Relaxed structures: Fd-3m YNi2(100) on Fm-3m SrO(100)

1 cell of YNi2(100) on 2 of SrO(100), with [01-1] along [001]; the film is strained by +2.5% and +2.5% in the plane and −2.4% along its normal. The learned potential PET-MAD placed the film on the substrate, for up to three pairs of terminations. DFT then relaxed up to 6 Å on each side of the interface, with the rest of the substrate held and the rest of the film rigid, and the same atoms of each slab alone.

The strained slab of Fd-3m YNi2(100) alone (14 Ni and 7 Y atoms), relaxed in r2SCAN+rVV10:
21
Lattice="3.6408 3.6408 0 -3.6408 3.6408 0 0 0 24" pbc="T T F"
Ni -0.526 3.107 6.524
Ni 1.272 4.905 6.524
Y -1.449 5.826 6.834
Ni -0.513 1.252 8.027
Ni -2.381 3.12 8.027
Y 0.373 4.007 8.827
Ni -2.357 4.917 9.674
Ni -0.537 6.737 9.673
Y -1.448 2.187 10.557
Ni 1.283 3.097 11.414
Ni -0.537 4.917 11.415
Y -3.269 4.007 12.281
Ni -0.542 3.094 13.141
Ni 1.282 4.917 13.139
Y -1.448 5.83 13.981
Ni -0.569 1.304 14.91
Ni -2.333 3.069 14.908
Y 0.369 4.003 15.672
Ni -2.349 4.926 16.481
Ni -0.556 6.72 16.48
Y -1.45 2.183 17.483

The interface (14 Ni, 14 O, 14 Sr and 7 Y atoms), relaxed in r2SCAN+rVV10:
49
Lattice="3.6408 3.6408 0 -3.6408 3.6408 0 0 0 43.2" pbc="T T F"
Sr 0 0 7.132
Sr 0 3.641 7.132
O -1.822 5.457 7.203
O 1.819 5.457 7.203
O -0.001 0.001 9.684
Sr -1.82 1.822 9.682
Sr 1.821 1.822 9.682
O -0.001 3.642 9.684
Sr 0 0 12.264
O -1.82 1.82 12.264
O 1.82 1.82 12.264
Sr 0 3.641 12.264
O 0 0 14.838
Sr -1.82 1.82 14.838
Sr 1.82 1.82 14.838
O 0 3.641 14.838
Sr 0 0 17.413
O -1.82 1.82 17.413
O 1.82 1.82 17.413
Sr 0 3.641 17.413
O -3.64 3.64 20.008
O 0.001 3.639 20.002
Sr -1.82 5.46 19.965
Sr 1.821 5.46 19.977
O -1.817 5.459 22.303
Sr 0 3.639 22.6
Sr 0.002 7.278 22.631
O 1.823 5.457 22.884
Y 1.824 5.453 25.109
Ni -2.699 4.546 26.073
Ni -0.915 6.33 26.072
Y 0.02 3.614 26.95
Ni 2.737 4.534 27.707
Ni 0.93 6.341 27.712
Y -1.806 5.43 28.626
Ni -0.904 2.697 29.469
Ni 0.932 4.533 29.47
Y 0.01 7.256 30.34
Ni 0.923 2.706 31.179
Ni -0.898 4.526 31.177
Y 1.831 5.436 32.055
Ni -2.704 4.541 32.913
Ni -0.917 6.329 32.914
Y 0.012 3.617 33.761
Ni 2.764 4.508 34.568
Ni 0.905 6.366 34.569
Y -1.806 5.439 35.739
Ni -0.866 2.738 36.076
Ni 0.896 4.494 36.075

The strained slab of Fd-3m YNi2(100) alone (14 Ni and 7 Y atoms), relaxed in r2SCAN+rVV10:
21
Lattice="3.6408 3.6408 0 -3.6408 3.6408 0 0 0 25.6" pbc="T T F"
Y 1.935 5.334 7.35
Ni -2.675 4.535 8.345
Ni -0.906 6.303 8.347
Y 0.022 3.607 9.179
Ni 2.744 4.528 9.927
Ni 0.974 6.296 9.902
Y -1.808 5.436 10.851
Ni -0.902 2.693 11.705
Ni 0.936 4.531 11.705
Y 0.021 7.248 12.559
Ni 0.924 2.704 13.407
Ni -0.897 4.525 13.405
Y 1.833 5.435 14.283
Ni -2.703 4.54 15.141
Ni -0.915 6.328 15.143
Y 0.013 3.615 15.989
Ni 2.765 4.507 16.797
Ni 0.906 6.364 16.797
Y -1.805 5.438 17.968
Ni -0.865 2.736 18.304
Ni 0.897 4.493 18.303
